Relaxed structures from a DFT study of H2S adsorbed on Si(110), with one H on each top Si atom

They can include metastable forms and reference structures, such as a clean host or a free molecule. Learned potentials proposed many of the starting structures, and made any amorphous part.

A slab (H26SSi60), relaxed in r2SCAN+rVV10 with the first 24 atoms held:
87
Lattice="11.531 0 0 0 10.8715 0 0 0 27" pbc="T T F"
H 0 0.874 5
H 3.844 0.874 5
H 7.687 0.874 5
H 1.922 3.203 5
H 5.766 3.203 5
H 9.609 3.203 5
H 0 6.309 5
H 3.844 6.309 5
H 7.687 6.309 5
H 1.922 8.639 5
H 5.766 8.639 5
H 9.609 8.639 5
Si 0 0 6.214
Si 3.844 0 6.214
Si 7.687 0 6.214
Si 1.922 4.077 6.214
Si 5.766 4.077 6.214
Si 9.609 4.077 6.214
Si 0 5.436 6.214
Si 3.844 5.436 6.214
Si 7.687 5.436 6.214
Si 1.922 9.513 6.214
Si 5.766 9.513 6.214
Si 9.609 9.513 6.214
Si 0 1.359 8.129
Si 3.844 1.359 8.129
Si 7.687 1.359 8.129
Si 1.922 2.717 8.128
Si 5.766 2.718 8.129
Si 9.609 2.717 8.128
Si 0 6.796 8.129
Si 3.844 6.796 8.127
Si 7.688 6.796 8.127
Si 1.922 8.155 8.129
Si 5.766 8.154 8.129
Si 9.609 8.155 8.129
Si 0 -0.001 10.047
Si 1.922 4.076 10.047
Si 5.766 4.077 10.047
Si 9.609 4.076 10.047
Si 0 5.435 10.047
Si 3.844 5.435 10.044
Si 7.687 5.434 10.043
Si 1.923 9.514 10.049
Si 5.766 9.513 10.048
Si 9.608 9.514 10.049
Si 3.845 0.002 10.05
Si 7.686 0.002 10.05
Si 0 1.358 11.967
Si 3.848 1.364 11.97
Si 7.683 1.363 11.97
Si 1.922 2.717 11.967
Si 5.766 2.732 11.977
Si 9.609 2.717 11.968
Si 0 6.794 11.967
Si 3.843 6.79 11.964
Si 7.688 6.791 11.963
Si 5.765 8.149 11.965
Si 1.923 8.152 11.967
Si 9.608 8.152 11.967
Si 1.921 4.084 13.877
Si 5.766 4.093 13.901
Si 9.611 4.083 13.878
Si 0 5.427 13.878
Si 3.839 5.43 13.88
Si 7.693 5.429 13.877
Si 1.922 9.52 13.877
Si 5.766 9.521 13.872
Si 9.609 9.519 13.878
Si 0 10.862 13.877
Si 3.844 10.864 13.878
Si 7.688 10.864 13.879
H 0 0.863 15.091
H 3.847 0.861 15.095
H 7.684 0.861 15.095
H 1.921 3.211 15.091
H 5.766 3.196 15.093
H 9.61 3.21 15.092
H 0 6.3 15.091
H 3.809 6.325 15.076
H 7.73 6.33 15.07
H 1.924 8.648 15.092
H 5.765 8.646 15.088
H 9.608 8.647 15.092
H 5.751 6.879 16.761
S 6.06 5.797 17.493
H 4.902 5.86 18.167

A slab (H26SSi60), relaxed in r2SCAN+rVV10 with the first 24 atoms held:
87
Lattice="11.531 0 0 0 10.8715 0 0 0 27" pbc="T T F"
H 0 0.874 5
H 3.844 0.874 5
H 7.687 0.874 5
H 1.922 3.203 5
H 5.766 3.203 5
H 9.609 3.203 5
H 0 6.309 5
H 3.844 6.309 5
H 7.687 6.309 5
H 1.922 8.639 5
H 5.766 8.639 5
H 9.609 8.639 5
Si 0 0 6.214
Si 3.844 0 6.214
Si 7.687 0 6.214
Si 1.922 4.077 6.214
Si 5.766 4.077 6.214
Si 9.609 4.077 6.214
Si 0 5.436 6.214
Si 3.844 5.436 6.214
Si 7.687 5.436 6.214
Si 1.922 9.513 6.214
Si 5.766 9.513 6.214
Si 9.609 9.513 6.214
Si 0 1.36 8.129
Si 3.844 1.36 8.129
Si 7.687 1.36 8.128
Si 1.922 2.718 8.129
Si 5.766 2.718 8.129
Si 9.609 2.718 8.129
Si 0 6.795 8.129
Si 3.844 6.795 8.129
Si 7.688 6.795 8.129
Si 1.922 8.154 8.129
Si 5.765 8.153 8.128
Si 9.61 8.153 8.127
Si 0 0.002 10.049
Si 3.843 0.001 10.048
Si 7.688 0 10.046
Si 1.921 4.077 10.048
Si 5.766 4.076 10.049
Si 9.609 4.076 10.049
Si 0 5.435 10.048
Si 3.844 5.435 10.048
Si 7.688 5.435 10.048
Si 1.922 9.514 10.048
Si 5.765 9.514 10.044
Si 9.61 9.514 10.044
Si -0.001 1.358 11.971
Si 3.844 1.361 11.969
Si 7.688 1.354 11.97
Si 1.921 2.719 11.969
Si 5.768 2.717 11.97
Si 9.608 2.717 11.97
Si 0 6.796 11.967
Si 3.843 6.795 11.967
Si 7.689 6.797 11.965
Si 1.922 8.155 11.968
Si 5.766 8.153 11.961
Si 9.61 8.158 11.963
Si 1.921 4.087 13.88
Si 5.766 4.088 13.88
Si 9.609 4.087 13.88
Si -0.001 5.429 13.879
Si 3.844 5.429 13.88
Si 7.688 5.431 13.877
Si 1.921 9.52 13.881
Si 5.763 9.519 13.87
Si 9.613 9.516 13.879
Si 0 10.863 13.883
Si 3.843 10.863 13.878
Si 7.69 10.859 13.885
H 3.849 0.863 15.093
H 7.684 0.875 15.086
H 11.53 0.865 15.096
H 1.921 3.213 15.093
H 5.77 3.216 15.094
H 9.606 3.215 15.094
H 3.845 6.304 15.092
H 7.688 6.308 15.09
H 11.529 6.304 15.092
H 1.925 8.646 15.093
H 5.749 8.633 15.076
H 9.621 8.624 15.077
H 7.671 8.565 16.852
H 6.714 10.216 17.122
S 7.688 9.55 17.762

A slab (H26SSi60), relaxed in r2SCAN+rVV10 with the first 24 atoms held:
87
Lattice="11.531 0 0 0 10.8715 0 0 0 27" pbc="T T F"
H 0 0.874 5
H 3.844 0.874 5
H 7.687 0.874 5
H 1.922 3.203 5
H 5.766 3.203 5
H 9.609 3.203 5
H 0 6.309 5
H 3.844 6.309 5
H 7.687 6.309 5
H 1.922 8.639 5
H 5.766 8.639 5
H 9.609 8.639 5
Si 0 0 6.214
Si 3.844 0 6.214
Si 7.687 0 6.214
Si 1.922 4.077 6.214
Si 5.766 4.077 6.214
Si 9.609 4.077 6.214
Si 0 5.436 6.214
Si 3.844 5.436 6.214
Si 7.687 5.436 6.214
Si 1.922 9.513 6.214
Si 5.766 9.513 6.214
Si 9.609 9.513 6.214
Si 0 1.359 8.129
Si 3.844 1.359 8.128
Si 7.687 1.359 8.129
Si 1.922 2.718 8.128
Si 5.765 2.718 8.129
Si 9.609 2.717 8.128
Si 0 6.796 8.127
Si 3.844 6.795 8.129
Si 7.687 6.795 8.128
Si 1.922 8.154 8.129
Si 5.766 8.154 8.129
Si 9.609 8.154 8.129
Si 0 0.001 10.049
Si 3.844 0.001 10.048
Si 7.687 0.001 10.049
Si 1.922 4.076 10.048
Si 5.765 4.076 10.048
Si 9.609 4.077 10.047
Si 0 5.435 10.044
Si 3.844 5.436 10.048
Si 7.687 5.435 10.045
Si 1.922 9.514 10.048
Si 5.765 9.514 10.048
Si 9.609 9.514 10.048
Si -0.001 1.36 11.97
Si 3.844 1.358 11.969
Si 7.688 1.36 11.97
Si 1.922 2.718 11.969
Si 5.766 2.719 11.97
Si 9.609 2.721 11.969
Si 0.001 6.796 11.961
Si 3.844 6.794 11.969
Si 7.686 6.793 11.963
Si 1.923 8.155 11.967
Si 5.765 8.154 11.967
Si 9.608 8.152 11.965
Si 1.924 4.085 13.879
Si 5.766 4.085 13.882
Si 9.607 4.095 13.879
Si 0.004 5.43 13.87
Si 3.844 5.429 13.881
Si 7.682 5.435 13.879
Si 1.922 9.52 13.88
Si 5.765 9.519 13.88
Si 9.609 9.519 13.876
Si 0 10.861 13.88
Si 3.844 10.862 13.88
Si 7.687 10.862 13.88
H 3.844 0.865 15.092
H 7.691 0.863 15.094
H 11.527 0.863 15.094
H 1.916 3.213 15.094
H 5.768 3.211 15.094
H 9.612 3.211 15.086
H 0.016 6.315 15.076
H 3.842 6.303 15.093
H 7.675 6.322 15.081
H 1.92 8.645 15.092
H 5.766 8.645 15.092
H 9.608 8.643 15.09
H 9.764 6.56 16.793
H 10.141 4.689 17.062
S 9.588 5.675 17.787

A slab (H26SSi60), relaxed in r2SCAN+rVV10 with the first 24 atoms held:
87
Lattice="11.531 0 0 0 10.8715 0 0 0 27" pbc="T T F"
H 0 0.874 5
H 3.844 0.874 5
H 7.687 0.874 5
H 1.922 3.203 5
H 5.766 3.203 5
H 9.609 3.203 5
H 0 6.309 5
H 3.844 6.309 5
H 7.687 6.309 5
H 1.922 8.639 5
H 5.766 8.639 5
H 9.609 8.639 5
Si 0 0 6.214
Si 3.844 0 6.214
Si 7.687 0 6.214
Si 1.922 4.077 6.214
Si 5.766 4.077 6.214
Si 9.609 4.077 6.214
Si 0 5.436 6.214
Si 3.844 5.436 6.214
Si 7.687 5.436 6.214
Si 1.922 9.513 6.214
Si 5.766 9.513 6.214
Si 9.609 9.513 6.214
Si 0 1.359 8.129
Si 3.844 1.359 8.129
Si 7.687 1.359 8.129
Si 1.922 2.717 8.128
Si 5.766 2.718 8.129
Si 9.609 2.717 8.128
Si 0 6.796 8.129
Si 3.844 6.796 8.127
Si 7.688 6.796 8.127
Si 1.922 8.155 8.129
Si 5.766 8.154 8.129
Si 9.609 8.155 8.129
Si 0 -0.001 10.048
Si 1.922 4.076 10.047
Si 5.766 4.077 10.048
Si 9.609 4.076 10.047
Si 0 5.435 10.047
Si 3.844 5.435 10.044
Si 7.687 5.435 10.043
Si 1.923 9.514 10.049
Si 5.766 9.513 10.048
Si 9.608 9.514 10.049
Si 3.845 0.002 10.05
Si 7.686 0.002 10.05
Si 0 1.358 11.967
Si 3.848 1.364 11.97
Si 7.683 1.364 11.97
Si 1.922 2.717 11.968
Si 5.766 2.732 11.977
Si 9.609 2.717 11.968
Si 0 6.794 11.967
Si 3.843 6.79 11.964
Si 7.688 6.791 11.963
Si 5.765 8.149 11.965
Si 1.923 8.152 11.967
Si 9.608 8.153 11.967
Si 1.921 4.084 13.878
Si 5.766 4.094 13.901
Si 9.611 4.083 13.878
Si 0 5.427 13.878
Si 3.839 5.431 13.88
Si 7.693 5.429 13.877
Si 1.922 9.52 13.877
Si 5.766 9.521 13.872
Si 9.608 9.52 13.878
Si 0 10.862 13.877
Si 3.843 10.864 13.878
Si 7.688 10.864 13.879
H 0 0.863 15.091
H 3.847 0.861 15.095
H 7.684 0.861 15.095
H 1.921 3.211 15.091
H 5.767 3.197 15.094
H 9.61 3.211 15.092
H 0 6.301 15.091
H 3.808 6.325 15.077
H 7.73 6.33 15.069
H 1.924 8.649 15.092
H 5.765 8.647 15.088
H 9.607 8.648 15.092
H 5.763 6.892 16.748
S 6.069 5.822 17.497
H 4.923 5.917 18.19
